Relaxed structures from a DFT study of an adlayer of atomic C on Si-terminated ZrSi2(021) (axes c < a < b)

They can include metastable forms and reference structures, such as a clean host or a free molecule. Learned potentials proposed many of the starting structures, and made any amorphous part.

A slab (CSi36Zr18), relaxed in rev-vdW-DF2 with the first 30 atoms held:
55
Lattice="9.9472 0 0 -3.7619 9.2084 0 0 0 22.5" pbc="T T F"
Si 2.498 0.55 6
Si 4.559 3.619 6
Si 6.621 6.689 6
Si 7.399 1.712 6.352
Si -0.487 4.781 6.352
Si 1.575 7.851 6.352
Zr 9.669 0.187 7.045
Zr 1.783 3.256 7.045
Zr 3.845 6.326 7.045
Zr 4.782 1.242 7.301
Zr 6.844 4.311 7.301
Zr -1.041 7.381 7.301
Si -0.833 2.787 7.994
Si 1.229 5.856 7.994
Si 3.291 8.926 7.994
Si 2.007 0.879 8.345
Si 4.068 3.949 8.345
Si 6.13 7.018 8.345
Si 5.917 2.707 9.291
Si -1.969 5.777 9.291
Si 0.093 8.846 9.291
Si 8.756 0.8 9.642
Si 0.871 3.869 9.642
Si 2.932 6.939 9.642
Zr 3.141 2.345 10.335
Zr 5.202 5.414 10.335
Zr -2.683 8.484 10.335
Zr 6.14 0.33 10.591
Zr 8.202 3.4 10.591
Zr 0.316 6.469 10.591
Si 0.504 1.877 11.289
Si 2.576 4.963 11.289
Si 4.655 8.009 11.317
Si 5.393 3.043 11.642
Si -2.465 6.11 11.633
Si -0.416 9.204 11.642
Si 7.222 1.815 12.59
Si -0.655 4.894 12.617
Si 1.413 7.976 12.59
Si 2.226 2.959 12.981
Si 4.288 5.996 12.996
Si -3.567 9.11 12.996
Zr 6.573 4.465 13.616
Zr -1.286 7.574 13.616
Zr 4.531 1.411 13.651
Zr -0.432 2.509 13.883
Zr 1.637 5.589 13.883
Zr 3.732 8.629 13.903
Si 1.819 1.08 14.519
Si 3.811 4.047 14.519
Si 5.946 7.142 14.694
Si 7 1.97 14.927
Si 1.186 8.122 14.927
C 7.41 6.159 15.009
Si -1.014 5.135 15.072

A slab (C4Si36Zr18), relaxed in rev-vdW-DF2 with the first 30 atoms held:
58
Lattice="9.9472 0 0 -3.7619 9.2084 0 0 0 22.5" pbc="T T F"
Si 2.498 0.55 6
Si 4.559 3.619 6
Si 6.621 6.689 6
Si 7.399 1.712 6.352
Si -0.487 4.781 6.352
Si 1.575 7.851 6.352
Zr 9.669 0.187 7.045
Zr 1.783 3.256 7.045
Zr 3.845 6.326 7.045
Zr 4.782 1.242 7.301
Zr 6.844 4.311 7.301
Zr -1.041 7.381 7.301
Si -0.833 2.787 7.994
Si 1.229 5.856 7.994
Si 3.291 8.926 7.994
Si 2.007 0.879 8.345
Si 4.068 3.949 8.345
Si 6.13 7.018 8.345
Si 5.917 2.707 9.291
Si -1.969 5.777 9.291
Si 0.093 8.846 9.291
Si 8.756 0.8 9.642
Si 0.871 3.869 9.642
Si 2.932 6.939 9.642
Zr 3.141 2.345 10.335
Zr 5.202 5.414 10.335
Zr -2.683 8.484 10.335
Zr 6.14 0.33 10.591
Zr 8.202 3.4 10.591
Zr 0.316 6.469 10.591
Si 0.526 1.88 11.277
Si 2.566 4.951 11.309
Si 4.636 8.024 11.263
Si 5.469 3.021 11.622
Si -2.486 6.116 11.639
Si -0.395 9.177 11.643
Si 7.303 1.791 12.562
Si -0.669 4.899 12.615
Si 1.412 7.947 12.603
Si 2.234 3.006 12.99
Si 4.268 6.056 12.998
Si -3.579 9.058 12.987
Zr 4.563 1.498 13.693
Zr 6.564 4.475 13.66
Zr -1.342 7.541 13.653
Zr -0.37 2.492 13.871
Zr 1.563 5.639 13.883
Zr 3.665 8.659 13.86
Si 5.919 7.163 14.497
Si 1.813 1.029 14.702
Si 3.666 4.265 14.735
C 3.266 0.016 14.977
C 5.096 3.313 15.099
Si -0.929 4.941 15.096
C 8.001 3.394 15.208
C 6.223 0.622 15.33
Si 1.167 8.492 15.378
Si 6.53 2.388 15.619

A slab (C4Si36Zr18), relaxed in rev-vdW-DF2 with the first 30 atoms held:
58
Lattice="9.9472 0 0 -3.7619 9.2084 0 0 0 22.5" pbc="T T F"
Si 2.498 0.55 6
Si 4.559 3.619 6
Si 6.621 6.689 6
Si 7.399 1.712 6.352
Si -0.487 4.781 6.352
Si 1.575 7.851 6.352
Zr 9.669 0.187 7.045
Zr 1.783 3.256 7.045
Zr 3.845 6.326 7.045
Zr 4.782 1.242 7.301
Zr 6.844 4.311 7.301
Zr -1.041 7.381 7.301
Si -0.833 2.787 7.994
Si 1.229 5.856 7.994
Si 3.291 8.926 7.994
Si 2.007 0.879 8.345
Si 4.068 3.949 8.345
Si 6.13 7.018 8.345
Si 5.917 2.707 9.291
Si -1.969 5.777 9.291
Si 0.093 8.846 9.291
Si 8.756 0.8 9.642
Si 0.871 3.869 9.642
Si 2.932 6.939 9.642
Zr 3.141 2.345 10.335
Zr 5.202 5.414 10.335
Zr -2.683 8.484 10.335
Zr 6.14 0.33 10.591
Zr 8.202 3.4 10.591
Zr 0.316 6.469 10.591
Si 2.517 4.896 11.327
Si 4.667 8.095 11.326
Si 0.527 1.874 11.365
Si 5.443 3.044 11.604
Si -2.459 6.088 11.604
Si -0.395 9.175 11.586
Si 7.258 1.82 12.605
Si -0.64 4.871 12.605
Si 4.064 6.18 12.647
Si 1.438 7.942 12.592
Si 2.248 2.985 13.087
Si -3.612 9.069 13.087
Zr 4.534 1.429 13.616
Zr -1.307 7.54 13.616
Zr 6.507 4.539 13.693
Zr -0.44 2.523 13.944
Zr 1.605 5.612 13.925
Zr 3.659 8.669 13.925
C 4.608 5.814 14.354
Si 1.808 1.012 14.736
C 3.29 0.018 14.952
C 5.374 3.023 15.047
Si 3.937 4.116 14.957
C -2.466 6.16 15.047
Si 5.927 7.076 14.955
Si 1.053 8.202 15.044
Si 6.928 2.049 15.054
Si -0.977 5.09 15.054

A slab (C4Si36Zr18), relaxed in rev-vdW-DF2 with the first 30 atoms held:
58
Lattice="9.9472 0 0 -3.7619 9.2084 0 0 0 22.5" pbc="T T F"
Si 2.498 0.55 6
Si 4.559 3.619 6
Si 6.621 6.689 6
Si 7.399 1.712 6.352
Si -0.487 4.781 6.352
Si 1.575 7.851 6.352
Zr 9.669 0.187 7.045
Zr 1.783 3.256 7.045
Zr 3.845 6.326 7.045
Zr 4.782 1.242 7.301
Zr 6.844 4.311 7.301
Zr -1.041 7.381 7.301
Si -0.833 2.787 7.994
Si 1.229 5.856 7.994
Si 3.291 8.926 7.994
Si 2.007 0.879 8.345
Si 4.068 3.949 8.345
Si 6.13 7.018 8.345
Si 5.917 2.707 9.291
Si -1.969 5.777 9.291
Si 0.093 8.846 9.291
Si 8.756 0.8 9.642
Si 0.871 3.869 9.642
Si 2.932 6.939 9.642
Zr 3.141 2.345 10.335
Zr 5.202 5.414 10.335
Zr -2.683 8.484 10.335
Zr 6.14 0.33 10.591
Zr 8.202 3.4 10.591
Zr 0.316 6.469 10.591
Si 0.513 1.896 11.342
Si 2.563 4.947 11.342
Si 4.649 8.013 11.271
Si 5.428 3.011 11.605
Si -2.458 6.106 11.59
Si -0.373 9.183 11.605
Si 7.269 1.821 12.593
Si -0.629 4.876 12.578
Si 1.426 7.93 12.593
Si 2.182 2.99 13.045
Si 4.269 6.014 12.991
Si -3.591 9.121 12.991
Zr 6.528 4.503 13.601
Zr -1.337 7.601 13.602
Zr 4.484 1.442 13.714
Zr -0.52 2.56 13.909
Zr 1.558 5.651 13.908
Zr 3.731 8.631 13.875
Si 1.695 1.065 14.713
Si 3.78 4.166 14.715
Si 5.926 7.155 14.698
C 7.395 6.17 14.938
C 3.142 0.04 14.993
C 5.277 3.214 14.993
Si -1.033 5.147 15.019
C 6.058 0.384 15.21
Si 6.73 2.09 15.28
Si 0.969 8.327 15.28

A slab (C4Si36Zr18), relaxed in rev-vdW-DF2 with the first 30 atoms held:
58
Lattice="9.9472 0 0 -3.7619 9.2084 0 0 0 22.5" pbc="T T F"
Si 2.498 0.55 6
Si 4.559 3.619 6
Si 6.621 6.689 6
Si 7.399 1.712 6.352
Si -0.487 4.781 6.352
Si 1.575 7.851 6.352
Zr 9.669 0.187 7.045
Zr 1.783 3.256 7.045
Zr 3.845 6.326 7.045
Zr 4.782 1.242 7.301
Zr 6.844 4.311 7.301
Zr -1.041 7.381 7.301
Si -0.833 2.787 7.994
Si 1.229 5.856 7.994
Si 3.291 8.926 7.994
Si 2.007 0.879 8.345
Si 4.068 3.949 8.345
Si 6.13 7.018 8.345
Si 5.917 2.707 9.291
Si -1.969 5.777 9.291
Si 0.093 8.846 9.291
Si 8.756 0.8 9.642
Si 0.871 3.869 9.642
Si 2.932 6.939 9.642
Zr 3.141 2.345 10.335
Zr 5.202 5.414 10.335
Zr -2.683 8.484 10.335
Zr 6.14 0.33 10.591
Zr 8.202 3.4 10.591
Zr 0.316 6.469 10.591
Si 0.523 1.871 11.279
Si 2.56 4.962 11.318
Si 4.651 8.017 11.279
Si 5.414 3.045 11.613
Si -2.443 6.086 11.614
Si -0.372 9.168 11.614
Si 7.287 1.787 12.567
Si -0.595 4.88 12.576
Si 1.443 7.914 12.576
Si 2.246 3.015 13.025
Si 4.244 5.989 13.025
Si -3.573 9.081 12.995
Zr 4.542 1.434 13.628
Zr 6.576 4.461 13.628
Zr -1.338 7.58 13.632
Zr -0.381 2.522 13.879
Zr 3.707 8.607 13.879
Zr 1.54 5.647 13.96
Si 3.825 4.112 14.566
Si 1.801 1.07 14.695
Si 5.876 7.136 14.695
C 3.224 0.029 14.985
Si 6.895 2.05 14.97
C 7.378 6.213 14.985
C 6.083 0.506 15.296
C 8.018 3.386 15.296
Si -1.16 5.06 15.303
Si 1.062 8.369 15.303

A slab (C6Si36Zr18), relaxed in rev-vdW-DF2 with the first 30 atoms held:
60
Lattice="9.9472 0 0 -3.7619 9.2084 0 0 0 22.5" pbc="T T F"
Si 2.498 0.55 6
Si 4.559 3.619 6
Si 6.621 6.689 6
Si 7.399 1.712 6.352
Si -0.487 4.781 6.352
Si 1.575 7.851 6.352
Zr 9.669 0.187 7.045
Zr 1.783 3.256 7.045
Zr 3.845 6.326 7.045
Zr 4.782 1.242 7.301
Zr 6.844 4.311 7.301
Zr -1.041 7.381 7.301
Si -0.833 2.787 7.994
Si 1.229 5.856 7.994
Si 3.291 8.926 7.994
Si 2.007 0.879 8.345
Si 4.068 3.949 8.345
Si 6.13 7.018 8.345
Si 5.917 2.707 9.291
Si -1.969 5.777 9.291
Si 0.093 8.846 9.291
Si 8.756 0.8 9.642
Si 0.871 3.869 9.642
Si 2.932 6.939 9.642
Zr 3.141 2.345 10.335
Zr 5.202 5.414 10.335
Zr -2.683 8.484 10.335
Zr 6.14 0.33 10.591
Zr 8.202 3.4 10.591
Zr 0.316 6.469 10.591
Si 0.508 1.886 11.291
Si 2.57 4.955 11.291
Si 4.632 8.025 11.291
Si 5.428 3.036 11.637
Si -2.458 6.105 11.637
Si -0.396 9.175 11.637
Si 7.233 1.823 12.584
Si -0.652 4.893 12.584
Si 1.409 7.962 12.584
Si 2.193 2.981 12.996
Si 4.255 6.051 12.996
Si -3.631 9.12 12.996
Zr 4.492 1.438 13.707
Zr 6.553 4.507 13.707
Zr -1.332 7.576 13.707
Zr -0.528 2.581 13.904
Zr 1.534 5.651 13.904
Zr 3.596 8.72 13.904
Si 1.654 1.116 14.65
Si 3.716 4.186 14.65
Si 5.778 7.255 14.65
C 3.078 0.16 15.073
C 5.14 3.229 15.073
C 7.202 6.298 15.073
C 6.019 0.411 15.408
C 8.081 3.481 15.408
C 0.195 6.55 15.408
Si 6.553 2.28 15.66
Si -1.332 5.349 15.66
Si 0.73 8.419 15.66

A slab (C6Si36Zr18), relaxed in rev-vdW-DF2 with the first 30 atoms held:
60
Lattice="9.9472 0 0 -3.7619 9.2084 0 0 0 22.5" pbc="T T F"
Si 2.498 0.55 6
Si 4.559 3.619 6
Si 6.621 6.689 6
Si 7.399 1.712 6.352
Si -0.487 4.781 6.352
Si 1.575 7.851 6.352
Zr 9.669 0.187 7.045
Zr 1.783 3.256 7.045
Zr 3.845 6.326 7.045
Zr 4.782 1.242 7.301
Zr 6.844 4.311 7.301
Zr -1.041 7.381 7.301
Si -0.833 2.787 7.994
Si 1.229 5.856 7.994
Si 3.291 8.926 7.994
Si 2.007 0.879 8.345
Si 4.068 3.949 8.345
Si 6.13 7.018 8.345
Si 5.917 2.707 9.291
Si -1.969 5.777 9.291
Si 0.093 8.846 9.291
Si 8.756 0.8 9.642
Si 0.871 3.869 9.642
Si 2.932 6.939 9.642
Zr 3.141 2.345 10.335
Zr 5.202 5.414 10.335
Zr -2.683 8.484 10.335
Zr 6.14 0.33 10.591
Zr 8.202 3.4 10.591
Zr 0.316 6.469 10.591
Si 0.539 1.943 11.28
Si 4.59 7.974 11.281
Si 2.564 4.959 11.366
Si 5.461 3.014 11.614
Si -2.452 6.085 11.626
Si -0.375 9.176 11.626
Si 9.933 0.01 12.594
Si 7.291 1.785 12.572
Si -0.647 4.909 12.638
Si 1.397 7.95 12.638
Si 2.191 2.979 13.052
Si 4.256 6.053 13.053
Zr 4.54 1.474 13.71
Zr 6.537 4.448 13.71
Zr -1.516 7.699 13.71
Zr -0.425 2.484 13.909
Zr 3.728 8.664 13.911
Zr 1.504 5.671 13.964
C -3.407 8.967 14.38
Si 3.661 4.221 14.723
C 3.272 0.043 15.019
Si 1.743 1 15.023
C 7.386 6.161 15.019
Si 5.918 7.212 15.024
C 5.088 3.263 15.12
C 6.212 0.549 15.357
C 8.025 3.247 15.358
Si -1.184 4.951 15.361
Si 1.15 8.43 15.359
Si 6.502 2.312 15.654

A slab (C6Si36Zr18), relaxed in rev-vdW-DF2 with the first 30 atoms held:
60
Lattice="9.9472 0 0 -3.7619 9.2084 0 0 0 22.5" pbc="T T F"
Si 2.498 0.55 6
Si 4.559 3.619 6
Si 6.621 6.689 6
Si 7.399 1.712 6.352
Si -0.487 4.781 6.352
Si 1.575 7.851 6.352
Zr 9.669 0.187 7.045
Zr 1.783 3.256 7.045
Zr 3.845 6.326 7.045
Zr 4.782 1.242 7.301
Zr 6.844 4.311 7.301
Zr -1.041 7.381 7.301
Si -0.833 2.787 7.994
Si 1.229 5.856 7.994
Si 3.291 8.926 7.994
Si 2.007 0.879 8.345
Si 4.068 3.949 8.345
Si 6.13 7.018 8.345
Si 5.917 2.707 9.291
Si -1.969 5.777 9.291
Si 0.093 8.846 9.291
Si 8.756 0.8 9.642
Si 0.871 3.869 9.642
Si 2.932 6.939 9.642
Zr 3.141 2.345 10.335
Zr 5.202 5.414 10.335
Zr -2.683 8.484 10.335
Zr 6.14 0.33 10.591
Zr 8.202 3.4 10.591
Zr 0.316 6.469 10.591
Si 0.535 1.873 11.313
Si 2.484 4.9 11.313
Si 4.663 8.076 11.273
Si 5.486 3.027 11.636
Si -2.467 6.08 11.638
Si -0.379 9.182 11.61
Si 7.295 1.777 12.585
Si -0.656 4.884 12.615
Si 4.071 6.134 12.601
Si 1.445 7.936 12.594
Si -3.572 9.065 13.037
Si 2.242 3.037 13.072
Zr 4.543 1.463 13.68
Zr -1.295 7.564 13.657
Zr 6.425 4.574 13.823
Zr -0.423 2.504 13.908
Zr 3.722 8.57 13.936
Zr 1.496 5.676 13.957
C 4.521 6.047 14.366
Si 1.801 1.074 14.728
C 3.246 0.042 14.964
Si 3.684 4.396 14.996
Si 5.934 7.201 14.989
C 5.006 3.219 15.139
C -2.492 6.246 15.059
C 6.207 0.546 15.3
C 7.964 3.301 15.267
Si -1.159 4.973 15.33
Si 1.114 8.432 15.344
Si 6.472 2.316 15.62

A slab (C8Si36Zr18), relaxed in rev-vdW-DF2 with the first 30 atoms held:
62
Lattice="9.9472 0 0 -3.7619 9.2084 0 0 0 22.5" pbc="T T F"
Si 2.498 0.55 6
Si 4.559 3.619 6
Si 6.621 6.689 6
Si 7.399 1.712 6.352
Si -0.487 4.781 6.352
Si 1.575 7.851 6.352
Zr 9.669 0.187 7.045
Zr 1.783 3.256 7.045
Zr 3.845 6.326 7.045
Zr 4.782 1.242 7.301
Zr 6.844 4.311 7.301
Zr -1.041 7.381 7.301
Si -0.833 2.787 7.994
Si 1.229 5.856 7.994
Si 3.291 8.926 7.994
Si 2.007 0.879 8.345
Si 4.068 3.949 8.345
Si 6.13 7.018 8.345
Si 5.917 2.707 9.291
Si -1.969 5.777 9.291
Si 0.093 8.846 9.291
Si 8.756 0.8 9.642
Si 0.871 3.869 9.642
Si 2.932 6.939 9.642
Zr 3.141 2.345 10.335
Zr 5.202 5.414 10.335
Zr -2.683 8.484 10.335
Zr 6.14 0.33 10.591
Zr 8.202 3.4 10.591
Zr 0.316 6.469 10.591
Si 2.616 5.013 11.24
Si 0.524 1.932 11.298
Si 4.616 7.983 11.332
Si -2.483 6.085 11.643
Si 5.446 2.955 11.655
Si -0.454 9.152 11.686
Si -0.589 4.887 12.545
Si 7.311 1.815 12.639
Si 1.366 7.991 12.596
Si 0.02 0.053 12.698
Si 2.155 3.101 12.806
Si 4.364 6.116 13.022
Zr 6.517 4.395 13.724
Zr 1.678 5.679 13.771
Zr -1.402 7.346 13.809
Zr 4.356 1.321 13.861
Zr 3.618 8.644 13.903
Zr -0.317 2.692 14.002
C -0.332 5.149 14.438
C -3.269 8.889 14.434
C 2.144 2.286 14.558
Si 5.808 7.258 14.893
C 4.998 3.252 15.045
Si 3.28 3.801 14.97
Si 1.91 0.591 15.169
C 7.107 6.102 15.232
C -0.397 8.803 15.265
C 6.157 0.483 15.435
C 7.925 3.118 15.473
Si 1.313 8.217 15.462
Si 6.362 2.238 15.655
Si -1.645 4.867 15.721

A slab (C8Si36Zr18), relaxed in rev-vdW-DF2 with the first 30 atoms held:
62
Lattice="9.9472 0 0 -3.7619 9.2084 0 0 0 22.5" pbc="T T F"
Si 2.498 0.55 6
Si 4.559 3.619 6
Si 6.621 6.689 6
Si 7.399 1.712 6.352
Si -0.487 4.781 6.352
Si 1.575 7.851 6.352
Zr 9.669 0.187 7.045
Zr 1.783 3.256 7.045
Zr 3.845 6.326 7.045
Zr 4.782 1.242 7.301
Zr 6.844 4.311 7.301
Zr -1.041 7.381 7.301
Si -0.833 2.787 7.994
Si 1.229 5.856 7.994
Si 3.291 8.926 7.994
Si 2.007 0.879 8.345
Si 4.068 3.949 8.345
Si 6.13 7.018 8.345
Si 5.917 2.707 9.291
Si -1.969 5.777 9.291
Si 0.093 8.846 9.291
Si 8.756 0.8 9.642
Si 0.871 3.869 9.642
Si 2.932 6.939 9.642
Zr 3.141 2.345 10.335
Zr 5.202 5.414 10.335
Zr -2.683 8.484 10.335
Zr 6.14 0.33 10.591
Zr 8.202 3.4 10.591
Zr 0.316 6.469 10.591
Si 2.526 4.939 11.241
Si 0.474 1.825 11.304
Si 4.673 8.07 11.329
Si -2.429 6.086 11.643
Si 3.391 0.017 11.662
Si 5.426 3.1 11.696
Si 7.25 1.788 12.534
Si -0.656 4.841 12.648
Si 4.079 6.122 12.616
Si 1.406 7.986 12.622
Si 2.066 3.04 12.706
Si -3.631 9.016 13.023
Zr -1.277 7.548 13.701
Zr 4.693 1.66 13.919
Zr -0.513 2.434 13.94
Zr 6.597 4.703 13.887
Zr 1.659 5.552 13.863
Zr 3.643 8.588 13.925
C 7.204 1.502 14.391
C 2.731 3.172 14.442
C 4.418 5.924 14.422
C 3.24 0.193 14.921
Si 1.941 1.452 14.967
Si 5.723 7.282 15.018
Si 4.033 4.258 15.123
C 7.279 6.469 15.233
Si 0.916 8.239 15.305
C 0.291 6.508 15.362
C 5.424 3.27 15.507
C -1.439 3.823 15.483
Si 7.096 2.75 15.753
Si -1.201 5.599 15.77

A slab (C8Si36Zr18), relaxed in rev-vdW-DF2 with the first 30 atoms held:
62
Lattice="9.9472 0 0 -3.7619 9.2084 0 0 0 22.5" pbc="T T F"
Si 2.498 0.55 6
Si 4.559 3.619 6
Si 6.621 6.689 6
Si 7.399 1.712 6.352
Si -0.487 4.781 6.352
Si 1.575 7.851 6.352
Zr 9.669 0.187 7.045
Zr 1.783 3.256 7.045
Zr 3.845 6.326 7.045
Zr 4.782 1.242 7.301
Zr 6.844 4.311 7.301
Zr -1.041 7.381 7.301
Si -0.833 2.787 7.994
Si 1.229 5.856 7.994
Si 3.291 8.926 7.994
Si 2.007 0.879 8.345
Si 4.068 3.949 8.345
Si 6.13 7.018 8.345
Si 5.917 2.707 9.291
Si -1.969 5.777 9.291
Si 0.093 8.846 9.291
Si 8.756 0.8 9.642
Si 0.871 3.869 9.642
Si 2.932 6.939 9.642
Zr 3.141 2.345 10.335
Zr 5.202 5.414 10.335
Zr -2.683 8.484 10.335
Zr 6.14 0.33 10.591
Zr 8.202 3.4 10.591
Zr 0.316 6.469 10.591
Si 2.609 5.008 11.196
Si 0.54 1.94 11.296
Si 4.618 8.066 11.266
Si 5.44 2.978 11.652
Si 7.42 6.058 11.709
Si -0.451 9.093 11.651
Si -0.606 4.906 12.538
Si 1.43 7.957 12.583
Si 0.052 0.077 12.728
Si 7.268 1.82 12.697
Si 2.223 3.072 12.757
Si 4.429 6.195 13.016
Zr 4.424 1.237 13.666
Zr 1.794 5.619 13.735
Zr -1.273 7.344 13.801
Zr 3.698 8.685 13.908
Zr -0.226 2.708 13.959
Zr 6.157 4.216 14.006
C 3.87 4.88 14.182
C -0.237 5.118 14.379
C -3.159 8.946 14.457
C 2.255 2.355 14.551
Si 5.872 7.356 14.951
Si 1.284 8.041 15.06
Si 2.024 0.646 15.153
Si 3.637 3.427 15.205
C 7.079 6.062 15.158
C -0.272 8.896 15.245
C 7.983 3.135 15.338
Si 6.778 1.767 15.399
C 5.173 2.598 15.394
Si -1.614 4.866 15.575

A slab (C10Si36Zr18), relaxed in rev-vdW-DF2 with the first 30 atoms held:
64
Lattice="9.9472 0 0 -3.7619 9.2084 0 0 0 22.5" pbc="T T F"
Si 2.498 0.55 6
Si 4.559 3.619 6
Si 6.621 6.689 6
Si 7.399 1.712 6.352
Si -0.487 4.781 6.352
Si 1.575 7.851 6.352
Zr 9.669 0.187 7.045
Zr 1.783 3.256 7.045
Zr 3.845 6.326 7.045
Zr 4.782 1.242 7.301
Zr 6.844 4.311 7.301
Zr -1.041 7.381 7.301
Si -0.833 2.787 7.994
Si 1.229 5.856 7.994
Si 3.291 8.926 7.994
Si 2.007 0.879 8.345
Si 4.068 3.949 8.345
Si 6.13 7.018 8.345
Si 5.917 2.707 9.291
Si -1.969 5.777 9.291
Si 0.093 8.846 9.291
Si 8.756 0.8 9.642
Si 0.871 3.869 9.642
Si 2.932 6.939 9.642
Zr 3.141 2.345 10.335
Zr 5.202 5.414 10.335
Zr -2.683 8.484 10.335
Zr 6.14 0.33 10.591
Zr 8.202 3.4 10.591
Zr 0.316 6.469 10.591
Si 0.519 1.966 11.241
Si 2.576 4.965 11.304
Si 4.654 8.027 11.261
Si 5.401 2.982 11.689
Si -2.467 6.05 11.722
Si -0.353 9.083 11.718
Si 7.359 1.746 12.417
Si 1.663 7.824 12.512
Si 0.066 0.098 12.61
Si 2.112 3.018 12.737
Si -0.64 4.885 12.659
Si 4.239 6.077 12.848
Zr 4.88 1.073 13.795
Zr -0.526 2.516 13.973
Zr 6.413 4.086 14.02
Zr 1.651 5.566 13.982
Zr -2.002 7.61 14.048
Zr 4.018 8.746 13.973
C 7.142 1.666 14.217
C 1.904 8.064 14.352
C 0.254 0.254 14.457
C 4.025 5.19 14.524
C 1.975 2.943 14.647
Si 1.757 1.113 15.031
C 3.139 0.057 15.127
Si 3.667 3.551 15.161
Si 5.091 6.602 15.213
C 6.826 6.139 15.311
C -0.158 6.241 15.297
Si 0.452 7.896 15.436
C 5.142 2.666 15.491
C 8.189 3.533 15.631
Si -1.61 5.303 15.779
Si 6.887 2.254 16.001

A slab (C10Si36Zr18), relaxed in rev-vdW-DF2 with the first 30 atoms held:
64
Lattice="9.9472 0 0 -3.7619 9.2084 0 0 0 22.5" pbc="T T F"
Si 2.498 0.55 6
Si 4.559 3.619 6
Si 6.621 6.689 6
Si 7.399 1.712 6.352
Si -0.487 4.781 6.352
Si 1.575 7.851 6.352
Zr 9.669 0.187 7.045
Zr 1.783 3.256 7.045
Zr 3.845 6.326 7.045
Zr 4.782 1.242 7.301
Zr 6.844 4.311 7.301
Zr -1.041 7.381 7.301
Si -0.833 2.787 7.994
Si 1.229 5.856 7.994
Si 3.291 8.926 7.994
Si 2.007 0.879 8.345
Si 4.068 3.949 8.345
Si 6.13 7.018 8.345
Si 5.917 2.707 9.291
Si -1.969 5.777 9.291
Si 0.093 8.846 9.291
Si 8.756 0.8 9.642
Si 0.871 3.869 9.642
Si 2.932 6.939 9.642
Zr 3.141 2.345 10.335
Zr 5.202 5.414 10.335
Zr -2.683 8.484 10.335
Zr 6.14 0.33 10.591
Zr 8.202 3.4 10.591
Zr 0.316 6.469 10.591
Si 0.505 1.929 11.234
Si 4.69 8.049 11.235
Si 2.56 4.984 11.285
Si 5.381 3.018 11.712
Si 7.484 6.02 11.7
Si -0.439 9.163 11.733
Si 7.305 1.778 12.423
Si 1.456 7.977 12.557
Si 2.086 3.102 12.705
Si -0.645 4.887 12.734
Si 4.172 6.098 12.7
Si 0.267 0.063 12.926
Zr 3.846 8.693 13.778
Zr 4.705 1.262 13.912
Zr -0.468 2.459 13.934
Zr 6.666 4.111 14.01
Zr 1.713 5.76 13.992
Zr -1.79 7.342 14.023
C 7.187 1.644 14.23
C 5.98 8.114 14.259
C 1.819 8.147 14.415
C 2.614 2.903 14.453
C 4.345 5.499 14.484
Si 1.76 1.255 14.932
C -0.764 9.187 15.105
Si 4.004 3.828 15.156
Si 5.631 6.64 15.173
C 7.153 5.889 15.54
C 5.367 2.814 15.605
C 0.139 6.192 15.584
Si 0.439 7.959 15.603
C 8.52 3.383 15.751
Si 7.076 2.293 15.994
Si -1.263 5.142 15.963

A slab (C11Si36Zr18), relaxed in rev-vdW-DF2 with the first 30 atoms held:
65
Lattice="9.9472 0 0 -3.7619 9.2084 0 0 0 22.5" pbc="T T F"
Si 2.498 0.55 6
Si 4.559 3.619 6
Si 6.621 6.689 6
Si 7.399 1.712 6.352
Si -0.487 4.781 6.352
Si 1.575 7.851 6.352
Zr 9.669 0.187 7.045
Zr 1.783 3.256 7.045
Zr 3.845 6.326 7.045
Zr 4.782 1.242 7.301
Zr 6.844 4.311 7.301
Zr -1.041 7.381 7.301
Si -0.833 2.787 7.994
Si 1.229 5.856 7.994
Si 3.291 8.926 7.994
Si 2.007 0.879 8.345
Si 4.068 3.949 8.345
Si 6.13 7.018 8.345
Si 5.917 2.707 9.291
Si -1.969 5.777 9.291
Si 0.093 8.846 9.291
Si 8.756 0.8 9.642
Si 0.871 3.869 9.642
Si 2.932 6.939 9.642
Zr 3.141 2.345 10.335
Zr 5.202 5.414 10.335
Zr -2.683 8.484 10.335
Zr 6.14 0.33 10.591
Zr 8.202 3.4 10.591
Zr 0.316 6.469 10.591
Si 0.525 1.957 11.24
Si 2.576 4.968 11.304
Si 4.626 8.016 11.351
Si 5.447 2.962 11.689
Si -2.45 6.067 11.719
Si -0.347 9.094 11.722
Si 7.44 1.64 12.431
Si 1.716 7.85 12.485
Si 0.041 0.085 12.645
Si 2.131 3.045 12.721
Si -0.625 4.882 12.661
Si 4.216 6.064 12.786
Zr 4.931 1.102 13.814
Zr 6.566 4.146 13.907
Zr -0.448 2.529 13.992
Zr 1.672 5.615 13.99
Zr -1.832 7.72 14.024
C 7.236 1.641 14.232
C 1.896 8.102 14.296
Zr 4.052 8.675 14.28
C 0.499 0.318 14.396
C 4.199 5.369 14.519
C 2.117 3.03 14.63
Si 1.914 1.208 15.064
Si 3.79 3.701 15.101
C 6.978 6.173 15.198
C 3.274 0.133 15.255
C -0.015 6.277 15.39
C 5.242 2.794 15.457
Si 0.559 7.94 15.502
C 8.303 3.574 15.648
Si 5.267 6.496 15.61
Si -1.488 5.343 15.762
Si 6.956 2.368 15.933
C 4.464 7.942 16.143
